Relaxed point defects in Se9Ga8 (P3m1)

Each is one defect in a periodic cell, named by the atoms that it adds and removes. Nearby atoms may have rearranged, and its site needn't be the most stable one. Unless it was free, the lattice is the bulk crystal's, which may come from another functional.

One interstitial Ga atom (Ga73Se81, charge +1), relaxed in r2SCAN+rVV10:
154
Lattice="11.2844 0 0 5.6422 9.7726 0 0 0 33.662" pbc="T T T"
Se 9.445 3.284 0.046
Se 7.558 6.549 0.046
Se 11.326 6.545 0.034
Se 0.066 0.048 0.072
Se 7.548 0.044 0.061
Se 5.664 3.278 0.142
Se 3.802 6.531 0.062
Se 3.801 0.029 0.172
Se 1.921 3.285 0.166
Ga 15.089 8.72 1.237
Ga 7.6 2.195 1.339
Ga 5.693 5.492 1.335
Ga 9.442 5.46 1.272
Ga 13.187 5.5 1.339
Ga 11.356 8.677 1.341
Ga 11.264 2.19 1.369
Ga 7.524 8.669 1.371
Ga 3.783 2.192 1.631
Se 9.401 1.062 2.91
Se 7.53 4.344 2.89
Se 11.27 4.346 2.901
Se 5.623 7.608 2.908
Se 9.4 7.586 2.904
Se 13.172 7.603 2.905
Se 1.852 1.071 2.967
Se 5.672 1.065 2.963
Se 3.76 4.38 2.968
Ga 9.384 1.072 5.249
Ga 7.502 4.324 5.23
Ga 11.259 4.327 5.236
Ga 5.625 7.586 5.248
Ga 9.378 7.581 5.239
Ga 13.138 7.583 5.246
Ga 1.876 1.081 5.304
Ga 5.622 1.072 5.298
Ga 3.741 4.331 5.301
Se 5.633 3.249 6.398
Se 9.379 3.241 6.365
Se 13.13 3.256 6.402
Se 7.498 6.492 6.364
Se 11.259 6.496 6.363
Se 15.021 6.516 6.382
Se 9.388 9.738 6.401
Se 13.153 9.746 6.381
Se 16.902 9.754 6.375
Se 1.859 1.068 9.59
Se 5.622 1.068 9.586
Se 9.381 1.069 9.585
Se 3.74 4.326 9.587
Se 7.502 4.325 9.59
Se 11.262 4.326 9.59
Se 5.62 7.583 9.587
Se 9.382 7.583 9.592
Se 13.144 7.583 9.585
Ga 5.619 3.237 10.751
Ga 9.382 3.236 10.752
Ga 13.144 3.24 10.752
Ga 7.498 6.497 10.752
Ga 11.266 6.498 10.752
Ga 15.022 6.498 10.751
Ga 9.383 9.756 10.752
Ga 13.144 9.753 10.75
Ga 16.901 9.754 10.751
Ga 5.621 3.238 13.182
Ga 9.387 3.236 13.182
Ga 13.144 3.241 13.181
Ga 7.501 6.504 13.181
Ga 11.27 6.501 13.181
Ga 15.021 6.504 13.181
Ga 9.384 9.756 13.181
Ga 13.149 9.751 13.182
Ga 16.905 9.756 13.181
Se 1.861 1.071 14.328
Se 5.626 1.066 14.327
Se 9.385 1.069 14.333
Se 3.741 4.331 14.326
Se 7.506 4.329 14.323
Se 11.266 4.331 14.33
Se 5.621 7.586 14.331
Se 9.389 7.584 14.328
Se 13.144 7.585 14.338
Se 0.013 0.01 17.629
Se 3.772 0.006 17.625
Se 7.532 0.008 17.629
Se 1.891 3.269 17.625
Se 5.655 3.266 17.625
Se 9.414 3.269 17.622
Se 3.771 6.523 17.629
Se 7.537 6.524 17.62
Se 11.295 6.523 17.617
Ga 1.896 1.099 18.785
Ga 5.651 1.097 18.785
Ga 9.416 1.101 18.783
Ga 3.775 4.35 18.785
Ga 7.536 4.355 18.782
Ga 11.295 4.356 18.781
Ga 5.66 7.609 18.783
Ga 9.418 7.607 18.782
Ga 13.171 7.607 18.784
Ga 1.897 1.098 21.216
Ga 5.655 1.098 21.215
Ga 9.415 1.106 21.213
Ga 3.775 4.351 21.216
Ga 7.538 4.352 21.213
Ga 11.296 4.356 21.212
Ga 5.664 7.609 21.214
Ga 9.417 7.609 21.212
Ga 13.17 7.608 21.214
Se 0.01 0.011 22.36
Se 3.776 0.007 22.367
Se 7.536 0.008 22.363
Se 1.89 3.269 22.369
Se 5.656 3.268 22.37
Se 9.418 3.274 22.371
Se 3.773 6.526 22.36
Se 7.541 6.52 22.369
Se 11.292 6.522 22.372
Se 1.881 1.082 25.622
Se 5.648 1.084 25.619
Se 9.404 1.104 25.592
Se 3.763 4.344 25.623
Se 7.544 4.353 25.623
Se 11.278 4.354 25.619
Se 5.66 7.591 25.593
Se 9.41 7.588 25.619
Se 13.155 7.592 25.597
Ga 5.66 3.263 26.75
Ga 15.05 6.532 26.741
Ga 13.183 9.762 26.741
Ga 16.908 9.761 26.739
Ga 9.413 3.255 26.788
Ga 13.155 3.261 26.753
Ga 7.527 6.519 26.789
Ga 11.286 6.515 26.791
Ga 9.407 9.759 26.753
Ga 5.682 3.279 29.172
Ga 9.407 3.257 29.225
Ga 13.145 3.282 29.176
Ga 7.527 6.516 29.225
Ga 11.29 6.517 29.228
Ga 15.055 6.58 29.172
Ga 9.415 9.742 29.177
Ga 13.228 9.748 29.171
Ga 16.877 9.745 29.17
Se 1.87 1.08 30.315
Se 5.679 1.081 30.309
Se 3.776 4.379 30.306
Se 9.411 1.079 30.381
Se 7.528 4.344 30.394
Se 11.292 4.341 30.39
Se 5.643 7.61 30.379
Se 9.408 7.608 30.391
Se 13.177 7.608 30.382
Ga 3.767 2.171 32.111

One interstitial Ga atom (Ga73Se81, charge +3), loosely relaxed in r2SCAN+rVV10:
154
Lattice="11.2844 0 0 5.6422 9.7726 0 0 0 33.662" pbc="T T T"
Se 9.468 3.283 0.036
Se 1.969 3.228 0.131
Se 5.656 3.228 0.112
Se 3.796 6.518 0.115
Se 7.577 6.586 0.119
Se 11.323 6.581 0.131
Se 5.74 9.764 0.122
Se 13.171 9.768 0.111
Se 3.804 0 0.414
Ga 7.605 2.194 1.302
Ga 11.309 2.182 1.334
Ga 5.715 5.42 1.288
Ga 9.44 5.424 1.333
Ga 13.171 5.412 1.336
Ga 15.096 8.72 1.3
Ga 3.81 2.329 1.596
Ga 7.406 8.603 1.639
Ga 11.483 8.612 1.604
Se 9.408 1.058 2.895
Se 7.522 4.324 2.889
Se 11.287 4.325 2.911
Se 1.869 1.077 2.996
Se 5.661 1.067 2.986
Se 3.761 4.402 3.003
Se 5.585 7.542 2.991
Se 13.241 7.532 3.012
Se 9.415 7.566 2.993
Ga 9.387 1.058 5.248
Ga 7.504 4.319 5.245
Ga 1.879 1.056 5.341
Ga 5.614 1.052 5.333
Ga 11.277 4.327 5.26
Ga 5.642 7.581 5.344
Ga 9.395 7.584 5.34
Ga 3.749 4.315 5.352
Ga 13.146 7.582 5.359
Se 5.648 3.233 6.417
Se 9.386 3.233 6.352
Se 13.132 3.24 6.425
Se 7.516 6.464 6.417
Se 11.267 6.47 6.434
Se 13.16 9.766 6.42
Se 16.896 9.762 6.415
Se 3.753 6.493 6.451
Se 9.389 9.742 6.466
Se 1.856 1.065 9.606
Se 5.618 1.065 9.603
Se 9.378 1.068 9.607
Se 3.737 4.319 9.604
Se 7.5 4.319 9.603
Se 11.259 4.32 9.604
Se 5.618 7.579 9.608
Se 9.379 7.578 9.61
Se 13.14 7.579 9.605
Ga 5.619 3.235 10.764
Ga 9.379 3.236 10.769
Ga 13.139 3.236 10.765
Ga 7.496 6.488 10.766
Ga 11.262 6.49 10.765
Ga 15.02 6.491 10.764
Ga 9.379 9.753 10.765
Ga 13.14 9.751 10.765
Ga 16.9 9.752 10.766
Ga 5.621 3.234 13.194
Ga 9.382 3.23 13.197
Ga 13.14 3.237 13.194
Ga 7.495 6.497 13.193
Ga 11.269 6.496 13.193
Ga 15.02 6.501 13.194
Ga 9.38 9.755 13.194
Ga 13.148 9.75 13.195
Ga 16.899 9.754 13.195
Se 1.856 1.066 14.339
Se 5.624 1.062 14.338
Se 9.382 1.065 14.349
Se 3.739 4.326 14.333
Se 7.503 4.325 14.337
Se 11.262 4.326 14.34
Se 5.618 7.584 14.341
Se 9.384 7.58 14.334
Se 13.142 7.583 14.347
Se 0.015 0.021 17.617
Se 3.78 0.017 17.624
Se 7.536 0.021 17.619
Se 1.894 3.275 17.625
Se 5.664 3.271 17.619
Se 9.417 3.272 17.612
Se 3.778 6.532 17.61
Se 7.541 6.53 17.617
Se 11.299 6.533 17.621
Ga 1.897 1.102 18.765
Ga 5.659 1.105 18.77
Ga 9.419 1.107 18.763
Ga 3.784 4.362 18.755
Ga 7.544 4.36 18.763
Ga 11.292 4.36 18.763
Ga 5.66 7.62 18.753
Ga 9.418 7.618 18.765
Ga 13.185 7.619 18.755
Ga 1.897 1.112 21.196
Ga 5.667 1.112 21.201
Ga 9.418 1.116 21.196
Ga 3.786 4.366 21.186
Ga 7.546 4.361 21.195
Ga 11.299 4.364 21.195
Ga 5.665 7.621 21.184
Ga 9.423 7.616 21.196
Ga 13.188 7.622 21.186
Se 0.013 0.018 22.342
Se 3.78 0.02 22.349
Se 7.545 0.014 22.35
Se 1.902 3.287 22.346
Se 3.783 6.536 22.345
Se 7.538 6.533 22.348
Se 11.309 6.535 22.347
Se 5.66 3.286 22.351
Se 9.422 3.281 22.366
Se 1.807 1.161 25.486
Se 5.689 1.152 25.487
Se 9.404 7.544 25.487
Se 9.391 1.117 25.597
Se 3.749 4.379 25.576
Se 7.523 4.366 25.601
Se 11.268 4.36 25.581
Se 5.636 7.633 25.582
Se 13.162 7.619 25.58
Ga 3.745 0.022 26.389
Ga 7.501 0.023 26.704
Ga 11.281 0.034 26.709
Ga 5.624 3.286 26.709
Ga 13.156 3.287 26.713
Ga 7.518 6.546 26.712
Ga 11.279 6.53 26.713
Ga 15.045 6.543 26.743
Ga 9.4 3.282 26.761
Ga 3.756 0.025 28.775
Ga 9.396 3.286 29.194
Ga 5.612 3.381 29.156
Ga 13.162 3.385 29.163
Ga 7.431 6.517 29.159
Ga 11.355 6.503 29.163
Ga 15.046 6.537 29.184
Ga 13.223 9.728 29.152
Ga 16.847 9.74 29.156
Se 1.955 1.067 30.179
Se 5.562 1.074 30.178
Se 9.392 7.733 30.191
Se 9.391 1.103 30.361
Se 3.751 4.384 30.382
Se 7.507 4.377 30.368
Se 11.277 4.375 30.393
Se 5.625 7.624 30.378
Se 13.171 7.612 30.375
Ga 3.767 0.065 31.748

One interstitial Ga atom (Ga73Se81, charge -1), loosely relaxed in r2SCAN+rVV10:
154
Lattice="11.2844 0 0 5.6422 9.7726 0 0 0 33.662" pbc="T T T"
Se 13.138 3.361 0.008
Se 9.55 3.286 0.063
Se 4.009 6.452 0.145
Se 7.723 6.525 0.105
Se 11.399 6.525 0.074
Se 5.913 9.768 0.154
Ga 7.56 1.988 0.525
Ga 3.908 2.147 0.573
Ga 11.614 8.864 0.905
Ga 13.319 5.479 1.322
Ga 11.392 2.169 1.397
Ga 5.918 5.402 1.372
Ga 7.788 8.686 1.364
Ga 15.308 8.669 1.407
Ga 9.529 5.477 1.466
Se 6.507 0.966 2.441
Se 13.281 7.559 2.82
Se 9.629 1.043 2.862
Ga 4.197 2.005 2.936
Se 7.581 4.288 2.918
Se 11.338 4.377 2.929
Se 5.765 7.574 2.983
Se 9.552 7.796 2.969
Se 1.867 1.082 3.143
Se 3.853 4.445 3.176
Ga 9.233 1.111 5.147
Ga 5.128 1.288 5.112
Ga 13.008 7.698 5.142
Ga 7.315 4.421 5.23
Ga 11.144 4.384 5.257
Ga 5.479 7.662 5.294
Ga 9.195 7.71 5.277
Ga 1.677 1.059 5.467
Ga 3.641 4.459 5.489
Se 7.214 0.146 6.116
Se 9.238 3.286 6.298
Se 11.139 6.586 6.302
Se 7.364 6.553 6.404
Se 11.004 0.026 6.48
Se 12.984 3.312 6.466
Se 5.535 3.381 6.539
Se 14.838 6.686 6.455
Se 9.145 9.74 6.612
Se 5.559 1.055 9.639
Se 9.316 1.065 9.644
Se 7.451 4.317 9.647
Se 11.198 4.32 9.647
Se 9.327 7.563 9.65
Se 13.075 7.579 9.645
Se 1.79 1.067 9.664
Se 3.674 4.317 9.653
Se 5.566 7.569 9.658
Ga 5.566 3.226 10.789
Ga 9.323 3.231 10.806
Ga 13.075 3.237 10.808
Ga 7.45 6.479 10.807
Ga 11.203 6.484 10.807
Ga 14.956 6.49 10.797
Ga 9.324 9.74 10.792
Ga 13.08 9.749 10.798
Ga 16.832 9.746 10.801
Ga 5.575 3.225 13.219
Ga 9.336 3.231 13.232
Ga 13.087 3.236 13.233
Ga 7.459 6.476 13.231
Ga 11.216 6.482 13.233
Ga 14.967 6.482 13.225
Ga 9.342 9.741 13.22
Ga 13.087 9.744 13.226
Ga 16.844 9.747 13.226
Se 1.813 1.054 14.369
Se 5.573 1.061 14.387
Se 9.324 1.059 14.388
Se 3.697 4.312 14.38
Se 7.453 4.308 14.389
Se 11.211 4.319 14.4
Se 5.572 7.569 14.374
Se 9.337 7.573 14.385
Se 13.096 7.575 14.389
Se 3.772 0.003 17.644
Se 7.528 0.004 17.647
Se 1.887 3.265 17.644
Se 5.65 3.263 17.64
Se 9.41 3.265 17.641
Se 3.768 6.517 17.647
Se 7.531 6.516 17.641
Se 11.291 6.519 17.639
Se 0.007 0.005 17.653
Ga 1.895 1.094 18.805
Ga 5.65 1.096 18.806
Ga 9.408 1.098 18.806
Ga 3.772 4.346 18.806
Ga 7.532 4.348 18.806
Ga 11.291 4.352 18.805
Ga 5.655 7.601 18.806
Ga 9.413 7.603 18.804
Ga 13.17 7.604 18.806
Ga 1.896 1.094 21.234
Ga 5.652 1.092 21.236
Ga 9.416 1.099 21.234
Ga 3.774 4.349 21.236
Ga 7.536 4.352 21.237
Ga 11.296 4.354 21.236
Ga 5.66 7.603 21.235
Ga 9.419 7.606 21.235
Ga 13.171 7.604 21.236
Se 0.012 0.005 22.383
Se 3.772 0.004 22.391
Se 7.535 0.005 22.386
Se 1.891 3.264 22.389
Se 5.654 3.262 22.39
Se 9.415 3.266 22.391
Se 3.772 6.522 22.386
Se 7.539 6.521 22.392
Se 11.294 6.52 22.397
Se 1.903 1.074 25.646
Se 9.43 1.073 25.648
Se 7.541 4.338 25.638
Se 11.303 4.331 25.622
Se 5.662 7.594 25.626
Se 9.416 7.593 25.64
Se 5.663 1.076 25.653
Se 3.78 4.33 25.654
Se 13.188 7.588 25.655
Ga 1.887 3.246 26.808
Ga 5.667 3.248 26.815
Ga 9.423 3.252 26.797
Ga 3.795 6.506 26.81
Ga 7.533 6.509 26.806
Ga 11.292 6.496 26.798
Ga 5.668 9.753 26.812
Ga 9.422 9.759 26.816
Ga 13.188 9.763 26.814
Ga 1.891 3.248 29.236
Ga 5.674 3.248 29.245
Ga 9.438 3.264 29.221
Ga 3.796 6.507 29.239
Ga 7.546 6.513 29.236
Ga 11.298 6.49 29.222
Ga 5.676 9.755 29.244
Ga 9.426 9.755 29.248
Ga 13.204 9.755 29.244
Se 1.908 1.08 30.393
Se 5.677 1.069 30.384
Se 9.443 1.095 30.369
Se 3.779 4.332 30.376
Se 7.563 4.341 30.372
Se 11.306 4.337 30.392
Se 5.669 7.591 30.409
Se 9.432 7.58 30.383
Se 13.182 7.57 30.367
Se 5.792 3.43 33.326
Se 13.624 9.533 33.269
Se 9.525 9.638 33.408

One interstitial Se atom (Ga72Se82, charge +2), loosely relaxed in r2SCAN+rVV10:
154
Lattice="11.2844 0 0 5.6422 9.7726 0 0 0 33.662" pbc="T T T"
Se 9.476 3.336 0.037
Se 2.022 3.354 0.045
Se 0.069 0.115 0.092
Se 5.76 3.321 0.07
Se 11.374 6.62 0.157
Se 3.854 6.657 0.205
Se 7.61 6.689 0.181
Se 13.307 9.742 0.231
Se 3.957 0.061 0.261
Ga 7.63 2.219 1.31
Ga 11.391 2.323 1.265
Ga 13.252 5.433 1.286
Ga 5.749 5.463 1.328
Ga 9.48 5.468 1.319
Ga 3.893 2.302 1.389
Ga 11.483 8.664 1.613
Ga 7.649 8.681 1.714
Ga 14.9 8.584 1.797
Se 1.917 1.124 2.943
Se 11.316 4.335 2.915
Se 3.811 4.364 2.947
Se 7.572 4.351 2.917
Se 5.707 1.092 2.983
Se 9.461 1.069 2.95
Se 5.673 7.604 3.045
Se 9.487 7.569 3.066
Se 13.152 7.488 3.155
Ga 1.911 1.067 5.298
Ga 5.652 1.086 5.326
Ga 9.444 1.075 5.303
Ga 3.79 4.327 5.293
Ga 11.32 4.329 5.265
Ga 7.546 4.352 5.265
Ga 5.676 7.608 5.398
Ga 9.431 7.598 5.409
Ga 13.2 7.616 5.507
Se 1.904 3.245 6.397
Se 5.675 3.265 6.413
Se 9.427 3.26 6.381
Se 0.033 0.018 6.456
Se 3.777 0.011 6.464
Se 7.547 0.048 6.477
Se 3.812 6.47 6.486
Se 7.547 6.483 6.468
Se 11.3 6.461 6.483
Se 1.862 1.063 9.611
Se 5.627 1.063 9.603
Se 9.384 1.064 9.608
Se 3.746 4.313 9.602
Se 7.506 4.313 9.602
Se 11.266 4.312 9.606
Se 5.624 7.579 9.611
Se 9.386 7.578 9.614
Se 13.148 7.579 9.604
Ga 5.625 3.231 10.772
Ga 9.384 3.232 10.775
Ga 13.148 3.234 10.773
Ga 7.502 6.482 10.769
Ga 11.269 6.484 10.769
Ga 15.025 6.484 10.768
Ga 13.146 9.749 10.773
Ga 9.388 9.754 10.774
Ga 16.904 9.751 10.776
Ga 5.625 3.231 13.201
Ga 9.388 3.232 13.203
Ga 13.144 3.234 13.201
Ga 7.501 6.492 13.198
Ga 11.271 6.491 13.197
Ga 15.022 6.494 13.198
Ga 13.152 9.746 13.202
Ga 9.385 9.75 13.202
Ga 16.906 9.753 13.205
Se 1.863 1.065 14.345
Se 5.627 1.059 14.34
Se 9.386 1.065 14.348
Se 3.742 4.323 14.337
Se 7.508 4.322 14.34
Se 11.267 4.325 14.344
Se 5.622 7.578 14.339
Se 9.389 7.576 14.337
Se 13.145 7.577 14.346
Se 0.01 0.014 17.594
Se 3.77 0.01 17.595
Se 7.533 0.013 17.598
Se 1.888 3.271 17.594
Se 5.655 3.271 17.596
Se 9.414 3.27 17.591
Se 3.771 6.528 17.598
Se 7.534 6.528 17.593
Se 11.293 6.527 17.588
Ga 1.892 1.101 18.747
Ga 5.651 1.1 18.747
Ga 9.416 1.103 18.748
Ga 3.772 4.354 18.747
Ga 7.537 4.358 18.748
Ga 11.293 4.359 18.747
Ga 5.657 7.616 18.748
Ga 9.416 7.611 18.747
Ga 13.171 7.612 18.746
Ga 1.893 1.105 21.177
Ga 5.652 1.102 21.176
Ga 9.408 1.109 21.178
Ga 3.77 4.352 21.176
Ga 7.534 4.352 21.178
Ga 11.292 4.36 21.177
Ga 5.656 7.616 21.177
Ga 9.416 7.614 21.176
Ga 13.166 7.614 21.173
Se 3.772 0.014 22.332
Se 7.529 0.011 22.329
Se 11.291 0.019 22.327
Se 5.65 3.271 22.335
Se 9.414 3.276 22.338
Se 13.171 3.273 22.335
Se 7.535 6.524 22.329
Se 11.291 6.528 22.336
Se 15.05 6.528 22.323
Se 5.607 1.101 25.541
Se 9.315 1.114 25.539
Se 5.59 7.572 25.533
Se 9.349 7.581 25.547
Se 1.815 1.093 25.604
Se 7.464 4.345 25.6
Se 3.717 4.355 25.566
Se 11.211 4.361 25.556
Se 13.113 7.61 25.594
Ga 16.814 9.747 26.634
Ga 9.382 9.759 26.642
Ga 7.465 0.015 26.733
Ga 5.58 3.251 26.732
Ga 9.35 3.261 26.734
Ga 13.101 3.296 26.673
Ga 7.465 6.523 26.728
Ga 11.227 6.521 26.729
Ga 14.999 6.521 26.732
Ga 13.095 3.461 29.104
Ga 9.474 9.698 29.062
Ga 16.681 9.673 29.05
Ga 7.456 0.012 29.176
Ga 5.574 3.259 29.168
Ga 9.345 3.269 29.169
Ga 7.459 6.526 29.163
Ga 11.237 6.525 29.164
Ga 14.989 6.525 29.172
Se 1.773 1.098 29.89
Se 9.34 1.097 30.347
Se 7.458 4.354 30.332
Se 9.355 7.613 30.326
Se 13.11 7.612 30.341
Se 5.563 1.089 30.353
Se 3.702 4.359 30.357
Se 11.22 4.365 30.362
Se 5.58 7.612 30.35
Se 1.975 0.334 32.358

One interstitial Se atom (Ga72Se82, charge -2), relaxed in r2SCAN+rVV10:
154
Lattice="11.2844 0 0 5.6422 9.7726 0 0 0 33.662" pbc="T T T"
Ga 9.439 5.47 0.787
Ga 7.57 2.249 1.03
Ga 11.341 2.236 1.046
Ga 5.72 5.449 1.033
Ga 7.591 8.727 1.049
Ga 13.183 5.439 1.071
Ga 11.296 8.719 1.072
Ga 15.086 8.723 1.129
Ga 3.804 2.203 1.176
Se 7.596 4.394 2.474
Se 11.218 4.395 2.484
Se 9.408 7.526 2.483
Se 9.4 1.104 2.643
Se 5.648 7.596 2.645
Se 1.865 1.081 2.677
Se 5.645 1.087 2.694
Se 3.76 4.345 2.696
Se 13.158 7.6 2.656
Ga 7.398 4.27 4.823
Ga 11.276 4.289 4.831
Ga 9.353 7.613 4.829
Ga 1.86 1.073 5.024
Ga 5.581 1.063 5.035
Ga 9.369 1.087 4.985
Ga 3.713 4.302 5.036
Ga 5.622 7.572 4.986
Ga 13.116 7.575 4.997
Se 9.349 3.291 5.984
Se 7.521 6.451 5.985
Se 11.208 6.469 6.002
Se 13.068 3.264 6.113
Se 15.011 6.499 6.126
Se 9.36 9.677 6.108
Se 16.879 9.746 6.113
Se 13.136 9.752 6.124
Se 5.605 3.235 6.15
Se 3.73 2.149 7.938
Se 1.831 1.048 9.845
Se 7.511 4.33 9.819
Se 11.269 4.33 9.813
Se 9.386 7.582 9.814
Se 5.684 1.032 9.86
Se 9.395 1.033 9.871
Se 3.739 4.403 9.863
Se 5.598 7.613 9.866
Se 13.184 7.604 9.868
Ga 5.612 3.236 10.948
Ga 1.873 3.238 10.954
Ga 9.39 3.22 10.962
Ga 7.484 6.512 10.962
Ga 11.289 6.512 10.959
Ga 9.392 9.763 10.955
Ga 15.042 6.52 11.087
Ga 13.168 9.757 11.085
Ga 16.91 9.757 11.08
Ga 1.875 3.238 13.381
Ga 5.626 3.236 13.377
Ga 9.385 3.228 13.397
Ga 7.496 6.504 13.398
Ga 11.282 6.506 13.396
Ga 9.392 9.769 13.382
Ga 15.035 6.567 13.497
Ga 13.212 9.724 13.496
Ga 16.857 9.721 13.494
Se 7.507 4.327 14.547
Se 11.271 4.327 14.538
Se 9.391 7.589 14.538
Se 1.87 1.073 14.557
Se 5.632 1.074 14.558
Se 3.754 4.325 14.555
Se 9.393 1.121 14.674
Se 5.674 7.56 14.676
Se 13.112 7.563 14.673
Se 0.014 0.011 17.749
Se 3.78 0.01 17.74
Se 7.541 0.011 17.745
Se 1.896 3.272 17.74
Se 5.66 3.27 17.736
Se 9.419 3.273 17.741
Se 3.777 6.528 17.747
Se 7.542 6.523 17.743
Se 11.296 6.524 17.744
Ga 1.9 1.1 18.888
Ga 5.66 1.101 18.888
Ga 9.419 1.105 18.892
Ga 3.781 4.354 18.889
Ga 7.54 4.354 18.894
Ga 11.299 4.355 18.895
Ga 5.665 7.611 18.892
Ga 9.419 7.612 18.895
Ga 13.177 7.612 18.891
Ga 1.903 1.102 21.311
Ga 5.654 1.103 21.312
Ga 9.424 1.106 21.314
Ga 3.781 4.349 21.312
Ga 7.543 4.358 21.317
Ga 11.3 4.354 21.317
Ga 5.667 7.613 21.314
Ga 9.42 7.614 21.317
Ga 13.175 7.612 21.312
Se 0.021 0.014 22.463
Se 3.777 0.012 22.47
Se 7.538 0.015 22.458
Se 1.897 3.27 22.47
Se 5.661 3.27 22.47
Se 9.42 3.272 22.474
Se 3.778 6.525 22.456
Se 7.542 6.527 22.473
Se 11.298 6.525 22.471
Se 1.885 1.083 25.635
Se 5.64 1.083 25.635
Se 9.406 1.085 25.636
Se 3.761 4.337 25.638
Se 7.524 4.34 25.645
Se 11.286 4.341 25.64
Se 5.646 7.6 25.637
Se 9.403 7.598 25.639
Se 13.166 7.598 25.635
Ga 5.64 3.25 26.804
Ga 1.879 3.251 26.804
Ga 9.406 3.252 26.806
Ga 3.762 6.511 26.796
Ga 7.523 6.513 26.806
Ga 11.284 6.513 26.802
Ga 5.645 9.771 26.799
Ga 9.403 9.768 26.804
Ga 13.165 9.769 26.796
Ga 5.637 3.248 29.226
Ga 1.882 3.255 29.227
Ga 9.407 3.251 29.229
Ga 7.524 6.517 29.229
Ga 11.292 6.516 29.226
Ga 15.043 6.515 29.217
Ga 5.643 9.77 29.221
Ga 9.406 9.768 29.228
Ga 13.167 9.765 29.218
Se 1.882 1.083 30.367
Se 5.648 1.078 30.368
Se 9.404 1.077 30.361
Se 3.763 4.347 30.365
Se 7.521 4.34 30.359
Se 11.289 4.345 30.366
Se 5.637 7.6 30.36
Se 9.41 7.598 30.367
Se 13.173 7.602 30.367
Se 9.461 3.234 33.346
Se 7.511 6.605 33.347
Se 11.389 6.592 33.374
Se 0.037 0.039 33.498
Se 7.563 0.04 33.512
Se 3.81 0.085 33.476
Se 1.969 3.276 33.476
Se 5.646 3.273 33.468
Se 3.801 6.548 33.516
